Relaxed point defects in MgLiAs (F-43m)

Each is one defect in a periodic cell, named by the atoms that it adds and removes. Nearby atoms may have rearranged, and its site needn't be the most stable one. Unless it was free, the lattice is the bulk crystal's, which may come from another functional.

Ge in place of one As atom (As15GeLi16Mg16, charge +2, atomic moments summing to 1.4 μB), relaxed in HSE06:
48
Lattice="-6.1478 6.1478 -6.1478 6.1478 6.1478 -6.1478 -6.1478 -6.1478 -6.1478" pbc="T T T"
As -7.683 4.61 -16.898
Mg -2.959 6.024 -15.25
As -4.627 4.606 -13.833
Mg -6.145 0.006 -12.291
Li -3.077 0.006 -12.292
Li -6.144 3.064 -12.291
Mg -3.075 3.065 -12.292
Li -3.09 6.159 -12.275
Mg -3.08 9.208 -12.284
Ge -10.757 1.536 -10.763
As -4.61 1.536 -10.763
As -1.534 4.608 -10.772
As -4.61 7.683 -10.763
Li -6.13 6.159 -9.251
Li -6.144 0.007 -9.234
Mg -3.075 0.006 -9.233
Mg -6.145 3.066 -9.232
Li -3.076 3.063 -9.235
Mg -3.08 6.159 -9.24
Li 0.019 6.169 -9.238
Mg 0.008 9.206 -9.238
Li -0.089 -0.087 -9.141
Li -9.129 3.159 -9.139
Mg -0.112 3.194 -9.104
As -7.683 -4.601 -7.688
As -4.627 -1.535 -7.692
As -7.686 1.546 -7.689
As -1.534 1.525 -7.69
As -4.592 4.606 -7.692
As 1.553 4.613 -7.685
As -1.538 7.672 -7.688
Mg -2.958 -2.952 -6.274
Mg -6.263 6.022 -6.276
Li -6.237 -2.991 -6.237
Li -2.985 6.063 -6.235
Mg -6.14 0.013 -6.139
Li -3.09 0.023 -6.139
Mg 0.008 0.011 -6.137
Li -6.13 3.047 -6.139
Mg -3.08 3.058 -6.139
Li 0.019 3.06 -6.128
As -1.538 -1.539 -4.604
As -4.61 1.535 -4.615
As -1.538 4.61 -4.626
Mg -3.08 0.014 -3.09
Li -3.091 3.048 -3.09
Mg 0.008 3.06 -3.092
Li 3.057 3.06 -3.102

Ge in place of one As atom (As15GeLi16Mg16, charge +1, atomic moments summing to 0.9 μB), relaxed in HSE06:
48
Lattice="-6.1478 6.1478 -6.1478 6.1478 6.1478 -6.1478 -6.1478 -6.1478 -6.1478" pbc="T T T"
As -4.612 4.645 -13.871
Mg -9.103 3.11 -12.328
Li -6.132 3.078 -12.302
Mg -3.089 3.079 -12.309
Li -0.1 3.087 -12.324
Mg 0.013 6.146 -12.281
Li -3.081 6.164 -12.293
Mg -3.083 9.202 -12.299
Li 0.009 9.216 -12.282
Ge -10.758 1.531 -10.768
As -4.61 1.535 -10.763
As -7.649 4.626 -10.755
As -1.566 4.62 -10.771
As -4.61 7.683 -10.762
Mg -9.103 -0.03 -9.187
Li -6.132 -0.004 -9.22
Mg -3.089 -0.011 -9.219
Li -0.1 -0.026 -9.211
Li -9.124 3.084 -9.214
Mg -6.131 3.081 -9.216
Li -3.088 3.076 -9.222
Mg -0.117 3.113 -9.185
Mg -3.084 6.163 -9.225
Li 0.011 6.153 -9.241
Li -3.083 9.204 -9.231
Mg 0.01 9.22 -9.244
As -4.612 -1.574 -7.653
As -7.65 1.543 -7.672
As -1.566 1.527 -7.677
As -4.608 4.644 -7.654
As 1.54 4.575 -7.722
As -1.507 7.676 -7.7
As 4.577 7.691 -7.705
Mg 0.013 0.017 -6.152
Li -2.971 6.119 -6.179
Mg 0.016 6.139 -6.159
Li 3.06 6.142 -6.156
Mg 6.032 6.12 -6.178
Li -3.081 0.005 -6.134
Mg -3.085 3.073 -6.134
Li 0.011 3.057 -6.144
As -4.61 1.536 -4.615
As -1.506 4.598 -4.622
As 4.577 4.593 -4.607
Mg -3.083 -0.001 -3.096
Li 0.009 0.016 -3.082
Li -3.083 3.067 -3.094
Mg 0.01 3.055 -3.078

Ge in place of one As atom (As15GeLi16Mg16, charge +3), relaxed in HSE06:
48
Lattice="-6.1478 6.1478 -6.1478 6.1478 6.1478 -6.1478 -6.1478 -6.1478 -6.1478" pbc="T T T"
As -4.64 4.68 -13.903
Mg -9.049 3.144 -12.349
Li -6.156 3.082 -12.3
Mg -3.101 3.086 -12.314
Li -0.184 3.095 -12.336
Li -3.112 6.181 -12.289
Mg 0.004 6.152 -12.262
Li 0.005 9.214 -12.265
As -4.628 1.539 -10.758
Ge 1.52 1.523 -10.774
As -1.597 4.624 -10.774
As 1.52 7.685 -10.759
As -7.65 4.634 -10.744
Li 0.011 6.158 -9.254
Mg 0.001 9.222 -9.26
Li 3.032 9.212 -9.252
Mg -9.049 -0.051 -9.153
Li -6.156 -0.003 -9.215
Mg -3.101 -0.017 -9.212
Li -0.184 -0.041 -9.2
Li -9.082 3.086 -9.21
Mg -6.155 3.092 -9.205
Li -3.099 3.077 -9.22
Mg -3.113 6.184 -9.224
Mg -0.207 3.154 -9.144
As 1.533 4.545 -7.752
As -1.597 1.522 -7.673
As -7.65 1.553 -7.662
As -1.51 7.67 -7.7
As 4.543 7.696 -7.709
As -4.64 -1.606 -7.616
As -4.615 4.678 -7.619
Li -2.919 6.096 -6.201
Mg -0.005 6.138 -6.159
Li 3.048 6.141 -6.156
Mg 5.948 6.104 -6.193
Li -3.112 0.008 -6.115
Mg 0.004 0.036 -6.144
Li 0.011 3.043 -6.139
Mg 3.04 3.04 -6.145
Mg -3.113 3.073 -6.113
As 1.52 1.538 -4.612
As -1.51 4.597 -4.627
As 4.544 4.588 -4.6
Mg -3.108 0.004 -3.109
Li 0.005 0.032 -3.083
Mg 0 3.037 -3.075
Li 3.032 3.044 -3.085
